Relaxed point defects in Zn3Al5InSe12 (C2)

Each is one defect in a periodic cell, named by the atoms that it adds and removes. Nearby atoms may have rearranged, and its site needn't be the most stable one. Unless it was free, the lattice is the bulk crystal's, which may come from another functional.

One interstitial Zn atom (Al15In3Se36Zn10, charge +2), relaxed in r2SCAN+rVV10:
64
Lattice="0 -11.0731 0 -5.2219 -5.5366 -10.4983 10.5202 -5.5366 -5.2486" pbc="T T T"
Se 6.213 -12.625 -13.873
Zn 4.526 -19.467 -13.216
Al 4.386 -13.994 -13.202
Se 0.13 -9.881 -13.154
Se 2.616 -12.614 -12.401
Se 2.624 -18.098 -12.268
Al 0.832 -13.928 -11.473
Se 5.518 -9.813 -11.521
Se 5.358 -15.364 -11.389
Se -3.49 -9.922 -11.34
Zn 0.8 -8.427 -11.277
Zn 3.529 -16.773 -10.497
Se -0.728 -12.457 -10.472
Se 7.788 -12.453 -10.525
In 3.531 -10.991 -10.5
Se -0.998 -6.927 -10.523
Zn -2.608 -13.899 -9.687
Zn 6.269 -8.425 -9.714
Se 1.702 -15.36 -9.608
Al -2.586 -8.479 -9.606
Al 6.229 -13.931 -9.528
Se 1.541 -9.824 -9.472
Se -4.37 -12.399 -8.9
Al 8.727 -11.242 -8.667
Se 4.436 -7.028 -8.73
Se 4.445 -12.619 -8.603
Al -0.122 -5.768 -8.628
Se 7.135 -15.403 -7.916
Se -1.626 -9.843 -7.908
Se -1.831 -15.386 -7.832
Al 2.672 -13.993 -7.794
Se 6.929 -9.882 -7.836
Zn 2.539 -8.402 -7.783
Se 0.847 -12.621 -7.127
Al -3.334 -11.304 -7.122
Al 5.368 -5.632 -7.01
Se 9.687 -12.404 -6.877
Se 0.916 -6.865 -6.853
Se 3.74 -9.816 -6.229
Al 7.858 -8.443 -6.19
Se 3.506 -15.439 -6.067
Al -0.871 -14.014 -6.142
Zn 7.943 -13.869 -6.084
Zn -0.845 -8.355 -6.05
Se 6.023 -12.484 -5.269
Se -2.46 -12.463 -5.227
In 1.755 -11.007 -5.203
Se 6.266 -6.943 -5.229
Se 8.776 -9.903 -4.431
Zn 4.349 -8.326 -4.418
Se 0.032 -4.381 -4.405
Se 8.542 -15.351 -4.265
Al 4.427 -13.981 -4.309
Se -0.224 -9.794 -4.22
Se 2.596 -6.869 -3.626
Al 6.912 -11.164 -3.49
Se 2.678 -12.644 -3.335
Se 5.144 -9.864 -2.581
Zn 0.882 -8.307 -2.625
Al 0.881 -2.992 -2.622
Se -0.915 -1.566 -1.919
Al 3.554 -5.711 -1.833
Se 1.984 -9.79 -1.025
In 0.005 -11.007 -0.045

One interstitial Al atom (Al16In3Se36Zn9, charge +3), loosely relaxed in r2SCAN+rVV10:
64
Lattice="0 -11.0731 0 -5.2219 -5.5366 -10.4983 10.5202 -5.5366 -5.2486" pbc="T T T"
Se 3.325 -20.86 -14.734
Se 6.219 -12.592 -13.85
Zn 4.584 -19.461 -13.226
Al 4.373 -13.943 -13.225
Se -0.08 -15.377 -13.06
Se 0.15 -9.851 -13.134
Se 2.618 -12.568 -12.402
Se 2.647 -18.042 -12.225
Al 0.83 -13.874 -11.494
Se 5.531 -9.797 -11.516
Se 5.332 -15.346 -11.371
Se -3.49 -9.895 -11.326
Zn 0.754 -8.41 -11.244
Al 3.537 -16.727 -10.486
Se -0.711 -12.422 -10.453
Se 7.789 -12.424 -10.525
In 3.539 -10.96 -10.486
Se -1.011 -6.891 -10.509
Zn -2.594 -13.866 -9.697
Zn 6.324 -8.419 -9.733
Se 1.743 -15.344 -9.606
Al -2.598 -8.456 -9.595
Al 6.247 -13.878 -9.483
Se 1.537 -9.806 -9.467
Se -4.362 -12.363 -8.908
Se 4.427 -6.978 -8.754
Al 8.732 -11.213 -8.66
Se 4.459 -12.575 -8.576
Al -0.142 -5.773 -8.597
Se 7.151 -15.371 -7.903
Se -1.631 -9.804 -7.887
Se -1.812 -15.343 -7.833
Se 6.928 -9.847 -7.833
Zn 2.493 -8.401 -7.761
Al 2.703 -13.946 -7.749
Se 0.859 -12.592 -7.129
Al -3.3 -11.309 -7.129
Al 5.378 -5.57 -6.988
Se 9.688 -12.37 -6.865
Se 0.92 -6.837 -6.823
Se 3.751 -9.78 -6.234
Al 7.862 -8.401 -6.196
Al -0.846 -13.99 -6.128
Zn 7.964 -13.838 -6.052
Se 3.513 -15.411 -6.038
Zn -0.842 -8.335 -6.015
Se 6.039 -12.459 -5.239
Se -2.437 -12.43 -5.215
In 1.768 -10.974 -5.193
Se 6.252 -6.92 -5.236
Se 8.785 -9.872 -4.436
Zn 4.338 -8.303 -4.407
Se 0.04 -4.355 -4.392
Al 4.435 -13.945 -4.275
Se -0.204 -9.762 -4.192
Se 2.611 -6.83 -3.61
Al 6.914 -11.1 -3.495
Se 2.686 -12.605 -3.321
Zn 0.899 -8.263 -2.602
Al 0.892 -2.962 -2.612
Se -0.905 -1.535 -1.913
Al 3.562 -5.674 -1.814
Se 1.99 -9.766 -1.014
In 0.008 -10.977 -0.033

One interstitial In atom (Al15In4Se36Zn9, charge +3), relaxed in r2SCAN+rVV10:
64
Lattice="0 -11.0731 0 -5.2219 -5.5366 -10.4983 10.5202 -5.5366 -5.2486" pbc="T T T"
Se 3.314 -20.892 -14.752
Se 6.214 -12.65 -13.883
Zn 4.387 -19.404 -13.166
Al 4.445 -14.114 -13.185
Se 2.641 -12.669 -12.461
Al 6.998 -16.91 -12.285
Se 2.706 -17.94 -12.161
Se 5.577 -9.75 -11.559
Al 1.005 -14.124 -11.481
Zn 0.868 -8.275 -11.538
Se -3.497 -9.95 -11.355
Se 5.276 -15.462 -11.347
Se -0.837 -12.688 -10.689
In 3.747 -11.174 -10.621
Se 7.788 -12.468 -10.534
Se -0.947 -6.949 -10.545
Se 1.829 -15.49 -9.669
Al -2.612 -8.412 -9.71
Zn -2.78 -14.074 -9.583
Al 6.262 -14.05 -9.601
Se 1.899 -9.589 -9.647
Zn 6.159 -8.389 -9.638
Se -4.388 -12.43 -8.917
Se 4.422 -6.867 -8.886
In 0.116 -11.186 -8.806
Al 8.709 -11.264 -8.659
Al -0.008 -5.745 -8.691
Se 4.511 -12.667 -8.612
Se 7.186 -15.433 -7.925
Al 2.78 -14.155 -7.921
Se -1.795 -15.474 -7.836
Se 6.922 -9.904 -7.843
Se -1.802 -9.75 -7.81
Zn 2.807 -8.193 -7.674
Al 5.409 -5.718 -7.09
Se 0.998 -12.77 -6.908
Se 9.684 -12.42 -6.874
Se 0.951 -6.882 -6.881
Se 3.825 -9.839 -6.255
Al 7.871 -8.495 -6.184
Se 3.542 -15.499 -6.095
Al -0.974 -14.102 -6.103
Zn 7.934 -13.906 -6.097
Zn -0.754 -8.246 -5.899
In 10.478 -16.579 -5.3
Se 6.038 -12.49 -5.311
Se -2.464 -12.486 -5.221
Se 6.325 -6.941 -5.245
In 1.912 -10.882 -5.01
Se 8.805 -9.946 -4.458
Al 4.478 -14.023 -4.393
Zn 4.475 -8.344 -4.425
Se 0.042 -4.427 -4.421
Se -0.215 -9.835 -4.199
Se 2.626 -6.951 -3.655
Al 6.975 -11.261 -3.48
Se 2.73 -12.72 -3.332
Se 5.399 -4.387 -2.707
Al 0.867 -3.006 -2.651
Se 5.179 -9.912 -2.617
Zn 0.873 -8.312 -2.581
Al 3.521 -5.636 -1.965
Se -0.919 -1.597 -1.941
Se 1.974 -9.851 -1.026

One interstitial In atom (Al15In4Se36Zn9, charge +1), loosely relaxed in r2SCAN+rVV10:
64
Lattice="0 -11.0731 0 -5.2219 -5.5366 -10.4983 10.5202 -5.5366 -5.2486" pbc="T T T"
Se 6.111 -12.548 -13.913
Zn 4.373 -19.363 -13.162
Al 4.388 -14.045 -13.164
Se 2.584 -12.636 -12.425
Al 6.976 -16.838 -12.308
Se 2.685 -17.853 -12.233
Zn 0.837 -8.182 -11.605
Se 5.544 -9.719 -11.542
Al 0.853 -13.977 -11.382
Se 5.204 -15.424 -11.333
In 3.692 -11.141 -10.592
Se -1.015 -6.924 -10.581
Se 7.694 -12.385 -10.468
Se -0.691 -12.395 -10.415
Se 1.762 -15.543 -9.751
Se 1.929 -9.454 -9.813
Al -2.714 -8.338 -9.722
Zn 6.174 -8.309 -9.671
Al 6.168 -13.998 -9.582
Zn -2.597 -13.872 -9.649
Se -4.396 -12.415 -8.909
Se 4.473 -6.764 -8.876
Al -0.076 -5.728 -8.721
Se 4.386 -12.69 -8.584
Al 8.645 -11.213 -8.594
Se -1.895 -15.495 -7.898
Se 7.169 -15.343 -7.913
Al 2.688 -14.287 -7.936
In 0.528 -10.331 -7.804
Se 6.88 -9.81 -7.824
Se -2.023 -9.585 -7.815
Zn 2.865 -8.188 -7.792
Se 0.943 -13.06 -6.975
Al 5.453 -5.673 -7.048
Se 0.897 -6.933 -6.947
Se 9.636 -12.35 -6.816
Al -0.989 -14.17 -6.166
Se 3.836 -9.727 -6.195
Al 7.872 -8.413 -6.179
Se 3.58 -15.527 -6.089
Zn 7.874 -13.822 -6.06
Zn -0.878 -8.191 -5.845
In 10.457 -16.46 -5.325
Se -2.436 -12.464 -5.286
Se 5.959 -12.429 -5.311
In 1.722 -10.826 -5.263
Se 6.337 -6.89 -5.197
Se 8.769 -9.875 -4.454
Al 4.377 -13.961 -4.392
Zn 4.422 -8.246 -4.375
Se -0.043 -4.45 -4.387
Se 8.493 -15.299 -4.248
Se -0.246 -9.702 -4.086
Se 2.619 -6.823 -3.584
Al 6.91 -11.16 -3.502
Se 2.631 -12.606 -3.424
Se 5.328 -4.305 -2.717
Al 0.854 -2.964 -2.699
Se 5.145 -9.807 -2.588
Zn 0.886 -8.197 -2.539
Se -0.921 -1.537 -1.956
Al 3.569 -5.651 -1.8
Se 1.976 -9.743 -1.008
Se 1.694 -4.342 -0.882

One interstitial In atom (Al15In4Se36Zn9, charge +2, atomic moments summing to 0.7 μB), loosely relaxed in r2SCAN+rVV10:
64
Lattice="0 -11.0731 0 -5.2219 -5.5366 -10.4983 10.5202 -5.5366 -5.2486" pbc="T T T"
Se 3.3 -20.881 -14.739
Se 6.171 -12.61 -13.909
Zn 4.409 -19.395 -13.164
Al 4.435 -14.097 -13.176
Se 2.629 -12.669 -12.446
Se 2.701 -17.928 -12.199
Se 5.587 -9.764 -11.566
Al 0.958 -14.103 -11.484
Zn 0.865 -8.261 -11.539
Se -3.484 -9.951 -11.358
Se 5.244 -15.463 -11.338
Se -0.834 -12.672 -10.706
In 3.72 -11.145 -10.609
Se 7.781 -12.466 -10.508
Se -0.959 -6.945 -10.537
Se 1.808 -15.486 -9.68
Se 1.918 -9.53 -9.705
Al -2.642 -8.391 -9.698
Zn 6.17 -8.385 -9.658
Zn -2.735 -14.031 -9.619
Al 6.236 -14.043 -9.602
Se -4.369 -12.422 -8.91
Se 4.451 -6.862 -8.873
In 0.146 -11.183 -8.674
Al -0.013 -5.742 -8.693
Se 4.479 -12.68 -8.611
Al 8.689 -11.287 -8.62
Se -1.789 -15.453 -7.852
Se 7.205 -15.417 -7.934
Al 2.784 -14.208 -7.895
Se 6.917 -9.894 -7.832
Se -1.89 -9.643 -7.791
Zn 2.795 -8.22 -7.737
Al 5.469 -5.743 -7.083
Al -3.504 -11.322 -7.047
Se 0.956 -6.891 -6.896
Se 1.092 -12.936 -6.751
Se 9.691 -12.435 -6.849
Se 3.801 -9.839 -6.268
Al 7.891 -8.49 -6.186
Se 3.623 -15.544 -6.096
Al -0.939 -14.124 -6.094
Zn 7.928 -13.906 -6.089
Zn -0.774 -8.252 -5.934
In 10.441 -16.563 -5.318
Se 6.02 -12.5 -5.336
Se -2.451 -12.493 -5.249
Se 6.348 -6.958 -5.221
In 1.906 -10.942 -5.038
Se 8.818 -9.939 -4.463
Al 4.47 -14.028 -4.383
Zn 4.451 -8.341 -4.444
Se 0.001 -4.46 -4.373
Se -0.194 -9.832 -4.225
Se 2.604 -6.93 -3.696
Al 6.978 -11.263 -3.52
Se 2.752 -12.711 -3.282
Se 5.197 -9.912 -2.654
Se 5.388 -4.386 -2.7
Zn 0.88 -8.31 -2.604
Al 0.881 -3.015 -2.649
Al 3.527 -5.677 -1.963
Se -0.914 -1.596 -1.966
Se 1.942 -9.85 -1.028

Se in place of one Zn atom (Al15In3Se37Zn8, charge +1, atomic moments summing to 0.6 μB), relaxed in r2SCAN+rVV10:
63
Lattice="0 -11.0731 0 -5.2219 -5.5366 -10.4983 10.5202 -5.5366 -5.2486" pbc="T T T"
Se 6.207 -12.658 -13.859
Se 0.142 -9.848 -13.154
Al 4.412 -14.072 -13.127
Se 4.054 -19.692 -12.941
Se 2.626 -12.645 -12.398
Se 2.543 -17.785 -12.062
Se 5.303 -15.447 -11.353
Al 0.862 -13.987 -11.41
Se 5.643 -9.957 -11.428
Se -3.462 -9.919 -11.334
Zn 0.836 -8.329 -11.313
Se 7.796 -12.467 -10.514
Se -0.687 -12.443 -10.474
In 3.532 -11.081 -10.454
Se -1.021 -6.908 -10.517
Se 1.771 -15.439 -9.667
Al 6.2 -13.999 -9.609
Zn -2.573 -13.842 -9.643
Al -2.555 -8.474 -9.585
Zn 6.205 -8.335 -9.632
Se 1.601 -9.756 -9.515
Se -4.33 -12.354 -8.889
Se 4.401 -6.886 -8.914
Al 8.726 -11.247 -8.661
Al -0.054 -5.699 -8.677
Se 4.458 -12.675 -8.574
Se 7.135 -15.408 -7.936
Al 2.648 -14.08 -7.865
Se -1.593 -9.849 -7.907
Zn 2.68 -8.291 -7.879
Se -1.817 -15.385 -7.838
Se 6.936 -9.883 -7.834
Se 0.87 -12.646 -7.145
Al -3.365 -11.228 -7.076
Al 5.351 -5.711 -7.116
Se 9.685 -12.418 -6.866
Se 0.941 -6.861 -6.905
Se 3.747 -9.783 -6.266
Al -0.871 -14.001 -6.154
Al 7.867 -8.46 -6.173
Se 3.533 -15.469 -6.098
Zn 7.894 -13.862 -6.149
Zn -0.806 -8.33 -6.091
Se 6.017 -12.488 -5.28
In 1.772 -11.002 -5.259
Se 6.267 -6.944 -5.263
Se -2.458 -12.476 -5.231
Se 8.432 -15.53 -4.392
Se 8.765 -9.908 -4.422
Zn 4.344 -8.326 -4.43
Se 0.027 -4.39 -4.412
Al 4.419 -14.006 -4.35
Se -0.199 -9.78 -4.247
Se 2.609 -6.847 -3.62
Al 6.888 -11.171 -3.483
Se 2.681 -12.648 -3.37
Se 5.129 -9.828 -2.601
Zn 0.892 -8.299 -2.642
Al 0.902 -3.008 -2.636
Se -0.898 -1.588 -1.925
Al 3.59 -5.705 -1.824
Se 1.983 -9.738 -0.994
In 0.072 -11.068 -0.055

Se in place of one Al atom (Al14In3Se37Zn9, charge +1), relaxed in r2SCAN+rVV10:
63
Lattice="0 -11.0731 0 -5.2219 -5.5366 -10.4983 10.5202 -5.5366 -5.2486" pbc="T T T"
Se 3.315 -20.853 -14.736
Al 1.708 -16.773 -13.901
Se 6.203 -12.665 -13.869
Zn 4.386 -19.349 -13.139
Al 4.404 -14.06 -13.122
Se -0.042 -15.379 -13.044
Se 2.654 -12.565 -12.454
Se 2.656 -17.955 -12.111
Se 5.525 -9.715 -11.513
Al 0.942 -13.931 -11.425
Zn 0.92 -8.396 -11.356
Se 5.299 -15.442 -11.345
Se -1.101 -7.056 -10.623
Se -0.719 -12.485 -10.488
Se 7.763 -12.464 -10.513
In 3.581 -11.006 -10.518
Se 2.1 -15.258 -9.769
Zn -2.61 -13.901 -9.682
Al 6.183 -13.996 -9.578
Al -2.651 -8.562 -9.597
Zn 6.158 -8.323 -9.63
Se 1.571 -9.812 -9.503
Se -4.352 -12.426 -8.859
Se 4.371 -6.865 -8.862
Al 8.691 -11.245 -8.653
Se -0.032 -5.733 -8.688
Se 4.535 -12.541 -8.574
Se 7.114 -15.403 -7.905
Al 2.733 -13.961 -7.881
Se -1.617 -9.873 -7.911
Zn 2.7 -8.354 -7.917
Se 6.925 -9.856 -7.823
Se -1.972 -15.465 -7.731
Se 0.841 -12.657 -7.159
Al -3.399 -11.248 -7.069
Al 5.337 -5.7 -7.067
Se 9.655 -12.42 -6.874
Se 0.887 -6.93 -6.826
Se 3.71 -9.789 -6.238
Se 3.507 -15.422 -6.108
Al -0.878 -14.003 -6.117
Zn 7.889 -13.884 -6.078
Al 7.855 -8.467 -6.137
Zn -0.957 -8.416 -6.025
In 10.494 -16.549 -5.25
Se -2.465 -12.473 -5.224
Se 6.002 -12.472 -5.242
In 1.743 -11.034 -5.245
Se 6.259 -6.941 -5.229
Se 8.767 -9.922 -4.394
Zn 4.395 -8.367 -4.391
Se 0.012 -4.394 -4.399
Al 4.424 -14.014 -4.341
Se -0.211 -9.805 -4.212
Se 2.591 -6.91 -3.652
Se 2.669 -12.665 -3.349
Se 5.331 -4.363 -2.664
Zn 0.873 -8.308 -2.6
Al 0.87 -3.003 -2.615
Se -0.918 -1.584 -1.888
Al 3.551 -5.745 -1.848
Se 1.965 -9.809 -1.002
Se 1.699 -4.448 -0.861

Se in place of one In atom (Al15In2Se37Zn9, charge +1), relaxed in r2SCAN+rVV10:
63
Lattice="0 -11.0731 0 -5.2219 -5.5366 -10.4983 10.5202 -5.5366 -5.2486" pbc="T T T"
Se 3.498 -20.817 -14.808
Al 1.718 -16.773 -13.925
Se 6.273 -12.667 -13.704
Se 0.145 -9.882 -13.165
Al 4.411 -14.064 -13.104
Zn 4.499 -19.322 -13.018
Se 2.615 -12.641 -12.388
Se 2.67 -17.988 -12.153
Se 5.511 -9.814 -11.486
Al 0.877 -14.016 -11.408
Se 5.27 -15.463 -11.325
Se -3.474 -9.898 -11.343
Zn 0.895 -8.363 -11.325
Se -5.218 -16.518 -10.497
Se -0.73 -12.504 -10.488
Se 7.786 -12.49 -10.507
In 3.518 -11.015 -10.482
Se -0.986 -6.925 -10.522
Se 1.789 -15.46 -9.664
Zn 6.154 -8.355 -9.657
Al 6.186 -14.005 -9.59
Zn -2.591 -13.838 -9.551
Al -2.559 -8.461 -9.586
Se 1.55 -9.786 -9.481
Se -4.385 -12.371 -8.876
Se 4.391 -6.882 -8.873
Al 8.703 -11.226 -8.684
Al -0.036 -5.715 -8.674
Se 4.441 -12.656 -8.603
Se 7.125 -15.422 -7.919
Al 2.649 -14.076 -7.875
Se -1.622 -9.866 -7.912
Zn 2.667 -8.307 -7.875
Se -1.827 -15.423 -7.829
Se 6.919 -9.882 -7.831
Se 0.856 -12.653 -7.153
Al -3.405 -11.223 -7.074
Al 5.341 -5.72 -7.073
Se 9.678 -12.376 -6.88
Se 0.925 -6.884 -6.883
Se 3.76 -9.798 -6.265
Al -0.886 -14.007 -6.162
Zn 7.902 -13.851 -6.194
Al 7.858 -8.461 -6.173
Se 3.517 -15.463 -6.088
Zn -0.838 -8.349 -6.088
Se -2.488 -12.489 -5.258
Se 6.04 -12.51 -5.261
In 1.783 -11.018 -5.273
Se 6.291 -6.925 -5.224
Se 8.765 -9.893 -4.405
Zn 4.403 -8.355 -4.431
Se 0.028 -4.396 -4.425
Al 4.421 -14.017 -4.343
Se -0.206 -9.818 -4.256
Se 2.625 -6.914 -3.598
Se 2.679 -12.649 -3.369
Zn 0.804 -8.259 -2.715
Se 5.145 -9.875 -2.586
Al 0.879 -2.996 -2.647
Se -0.981 -1.602 -2.058
Al 3.574 -5.706 -1.822
Se 1.82 -9.732 -0.928

Zn in place of one Se atom (Al15In3Se35Zn10, charge +2), relaxed in r2SCAN+rVV10:
63
Lattice="0 -11.0731 0 -5.2219 -5.5366 -10.4983 10.5202 -5.5366 -5.2486" pbc="T T T"
Se 6.188 -12.654 -13.875
Zn 4.381 -19.393 -13.163
Al 4.389 -14.077 -13.165
Se 2.577 -12.679 -12.437
Se 2.663 -17.956 -12.169
Se 5.482 -9.792 -11.542
Se 5.253 -15.45 -11.369
Al 0.833 -14.03 -11.43
Se -3.459 -9.882 -11.339
Zn 0.91 -8.319 -11.329
Se -0.785 -12.479 -10.601
Se 7.724 -12.449 -10.56
In 3.502 -11.042 -10.594
Se -0.827 -6.923 -10.229
Se 1.781 -15.441 -9.656
Zn -2.604 -13.922 -9.668
Zn 6.15 -8.37 -9.716
Al 6.117 -13.996 -9.616
Al -2.54 -8.432 -9.552
Se 1.541 -9.813 -9.502
Se -4.381 -12.454 -8.901
Se 4.366 -6.846 -8.942
Al 8.662 -11.274 -8.667
Se 4.431 -12.588 -8.63
Al 0.143 -5.702 -8.327
Zn 2.997 -8.574 -8.089
Al 2.633 -13.998 -7.959
Se 7.097 -15.374 -7.945
Se -1.63 -9.922 -7.911
Se 6.909 -9.869 -7.865
Se -1.792 -15.418 -7.805
Se 0.822 -12.629 -7.182
Al -3.464 -11.281 -7.104
Al 5.376 -5.738 -7.128
Se 9.661 -12.417 -6.895
Se 3.527 -15.415 -6.165
Al -0.95 -13.945 -6.185
Se 3.753 -9.822 -6.231
Al 7.86 -8.481 -6.18
Zn 7.894 -13.896 -6.082
Zn 1.407 -6.011 -6.041
Zn -1.298 -8.695 -5.869
Se 5.994 -12.476 -5.316
In 1.755 -11.059 -5.293
Se 6.273 -6.93 -5.263
Se -2.517 -12.442 -5.226
Se 8.755 -9.931 -4.445
Zn 4.444 -8.361 -4.435
Se -0.022 -4.358 -4.43
Se 8.523 -15.353 -4.268
Al 4.434 -13.972 -4.329
Se -0.163 -9.842 -4.173
Se 2.545 -6.916 -3.766
Al 6.92 -11.25 -3.458
Se 2.682 -12.633 -3.357
Se 5.343 -4.324 -2.677
Se 5.128 -9.889 -2.618
Zn 0.87 -8.324 -2.567
Al 0.896 -2.965 -2.606
Al 3.525 -5.661 -1.922
Se -0.925 -1.579 -1.922
Se 1.996 -9.823 -1.017
In -0.009 -11.011 -0.022

Zn in place of one Se atom (Al15In3Se35Zn10, charge +4), loosely relaxed in r2SCAN+rVV10:
63
Lattice="0 -11.0731 0 -5.2219 -5.5366 -10.4983 10.5202 -5.5366 -5.2486" pbc="T T T"
In 5.394 -12.164 -15.009
Se 6.117 -17.771 -14.099
Zn 4.394 -19.219 -13.289
Al 4.272 -14 -13.208
Se 2.426 -12.653 -12.475
Se 2.683 -17.91 -12.247
Zn 7.029 -10.927 -11.939
Zn 0.896 -8.255 -11.599
Al 0.765 -14.127 -11.464
Se 5.216 -15.305 -11.43
Se 5.119 -9.681 -11.446
Se -3.288 -9.966 -11.3
Se -4.201 -15.34 -10.943
Se -1.075 -6.863 -10.581
Se -0.836 -12.611 -10.547
Se 7.854 -12.582 -10.458
In 3.181 -11.174 -10.477
Al -1.528 -9.056 -9.881
Se 1.754 -15.481 -9.694
Al 6.031 -13.976 -9.595
Zn -2.777 -13.793 -9.617
Se 1.341 -9.614 -9.608
Zn 6.102 -8.305 -9.569
Se 4.306 -6.847 -8.94
Al 8.76 -11.113 -8.686
Al 0.006 -5.799 -8.725
Se 4.338 -12.592 -8.603
Se 7.073 -15.4 -8.02
Se -1.756 -15.326 -7.884
Al 2.585 -14.104 -7.874
Se 6.882 -9.904 -7.885
Zn 2.614 -8.267 -7.877
Se -1.593 -9.925 -7.732
Se 0.833 -12.617 -7.199
Al 5.3 -5.712 -7.131
Al -3.465 -11.189 -7
Se 0.916 -6.839 -6.853
Se 3.727 -9.815 -6.379
Zn 7.897 -13.816 -6.345
Al 7.837 -8.462 -6.245
Se 3.478 -15.489 -6.121
Al -0.852 -13.9 -6.084
Zn -0.654 -8.438 -6.043
Se 6.049 -12.567 -5.339
In 1.806 -11.033 -5.272
Se 6.288 -6.912 -5.301
Se -2.557 -12.5 -5.196
Se 9.304 -15.223 -4.717
Se 8.73 -9.901 -4.483
Zn 4.418 -8.396 -4.533
Al 4.418 -14.046 -4.408
Se 0.078 -4.335 -4.424
Se -0.218 -9.918 -4.198
Se 2.593 -7.018 -3.686
Al 6.887 -11.23 -3.532
Se 2.732 -12.646 -3.38
Zn 0.779 -8.295 -2.752
Se 5.383 -4.399 -2.759
Se 5.059 -9.941 -2.675
Al 0.991 -3.006 -2.589
Al 3.586 -5.826 -1.952
Se -0.787 -1.629 -1.755
Se -0.813 -6.791 -1.686

Zn in place of one Se atom (Al15In3Se35Zn10, charge -2), loosely relaxed in r2SCAN+rVV10:
63
Lattice="0 -11.0731 0 -5.2219 -5.5366 -10.4983 10.5202 -5.5366 -5.2486" pbc="T T T"
In 5.512 -10.944 -15.298
Al 1.706 -16.743 -13.938
Zn 6.302 -12.7 -13.702
Zn 4.362 -19.352 -13.203
Al 4.454 -13.993 -13.017
Se 2.479 -12.7 -12.368
Se 2.703 -17.906 -12.157
Se 5.453 -9.792 -11.559
Al 0.77 -14.008 -11.381
Zn 1.006 -8.355 -11.38
Se 5.249 -15.607 -11.259
Se -3.415 -9.894 -11.304
Se 7.725 -12.536 -10.645
In 3.497 -11.079 -10.588
Se -0.845 -6.982 -10.582
Se -0.749 -12.44 -10.465
Se 1.76 -15.442 -9.657
Zn -2.642 -13.861 -9.74
Zn 6.119 -8.372 -9.705
Al 6.175 -14.087 -9.649
Se 1.601 -9.793 -9.519
Al -2.457 -8.398 -9.436
Se -4.367 -12.406 -8.851
Al 8.65 -11.228 -8.794
Se 4.36 -6.916 -8.842
Se 4.455 -12.676 -8.668
Al -0.047 -5.745 -8.719
Se -1.817 -15.409 -7.893
Se 7.127 -15.397 -7.912
Al 2.67 -14.076 -7.89
Se -1.485 -10.04 -7.892
Se 6.929 -9.849 -7.87
Zn 2.627 -8.329 -7.852
Se 0.887 -12.67 -7.141
Al -3.387 -11.236 -7.066
Al 5.373 -5.732 -7.088
Se 9.619 -12.344 -6.991
Se 0.88 -6.897 -6.893
Al -0.889 -14.023 -6.192
Se 3.702 -9.802 -6.239
Al 7.934 -8.471 -6.16
Se 3.549 -15.454 -6.115
Zn 7.882 -13.802 -6.128
Zn -0.854 -8.441 -6.131
Se 5.953 -12.426 -5.282
Se 6.288 -6.969 -5.257
Se -2.476 -12.527 -5.233
In 1.745 -11.034 -5.209
Se 8.741 -9.899 -4.369
Zn 4.384 -8.346 -4.411
Se -0.001 -4.362 -4.418
Se 8.498 -15.211 -4.338
Al 4.432 -13.999 -4.343
Se -0.206 -9.777 -4.218
Se 2.645 -6.818 -3.666
Se 2.649 -12.695 -3.362
Zn 0.886 -8.219 -2.664
Se 5.369 -4.34 -2.684
Se 5.109 -9.882 -2.588
Al 0.843 -3.007 -2.544
Al 3.56 -5.673 -1.829
Se -0.825 -1.553 -1.726
Se 1.914 -9.681 -1.089

Zn in place of one Se atom (Al15In3Se35Zn10, charge -4), loosely relaxed in r2SCAN+rVV10:
63
Lattice="0 -11.0731 0 -5.2219 -5.5366 -10.4983 10.5202 -5.5366 -5.2486" pbc="T T T"
Al 5.091 -13.658 -13.402
Zn 4.354 -19.371 -13.258
Zn 6.694 -11.858 -12.793
Se 2.6 -12.791 -12.433
Se 2.651 -17.942 -12.207
Al 0.803 -13.952 -11.458
Se 5.417 -9.72 -11.48
Se 5.292 -15.476 -11.352
Zn 0.871 -8.304 -11.37
In 3.434 -11.136 -10.688
Se -0.803 -12.46 -10.526
Se -1.016 -7.034 -10.495
Se 7.843 -12.56 -10.401
In -4.964 -5.99 -10.004
Zn -2.722 -13.869 -9.778
Se 1.706 -15.438 -9.682
Zn 6.162 -8.33 -9.651
Al 6.147 -14.1 -9.637
Se 1.595 -9.788 -9.556
Al -3.038 -8.121 -9.203
Se 4.366 -6.874 -8.868
Se -4.373 -12.385 -8.819
Al -0.104 -5.768 -8.755
Se 4.417 -12.675 -8.684
Al 8.72 -11.235 -8.617
Se -1.611 -9.9 -7.959
Se -1.804 -15.35 -7.875
Se 7.101 -15.387 -7.881
Al 2.637 -14.086 -7.928
Se 6.905 -9.882 -7.862
Zn 2.629 -8.32 -7.908
Se 0.87 -12.657 -7.142
Al -3.392 -11.173 -7.051
Al 5.347 -5.719 -7.08
Se 9.683 -12.405 -6.854
Se 0.881 -6.892 -6.93
Se 3.711 -9.795 -6.281
Al -0.892 -14.007 -6.154
Zn -0.838 -8.461 -6.178
Al 7.917 -8.503 -6.171
Se 3.504 -15.453 -6.127
Zn 7.939 -13.892 -6.024
Se 5.969 -12.481 -5.291
Se 6.267 -6.973 -5.276
Se -2.47 -12.497 -5.232
In 1.772 -11.036 -5.229
Al 4.416 -14.009 -4.352
Se 8.707 -9.874 -4.413
Zn 4.397 -8.378 -4.412
Se 0.002 -4.411 -4.442
Se 8.628 -15.359 -4.323
Se -0.185 -9.783 -4.254
Se 2.621 -6.9 -3.68
Al 6.941 -11.172 -3.491
Se 2.634 -12.7 -3.381
Se 5.349 -4.354 -2.707
Se 5.094 -9.905 -2.593
Zn 0.898 -8.313 -2.595
Al 0.817 -3.043 -2.585
Al 3.499 -5.66 -1.877
Se -0.935 -1.595 -1.944
Se 1.831 -9.807 -1
Se 1.768 -4.36 -0.891
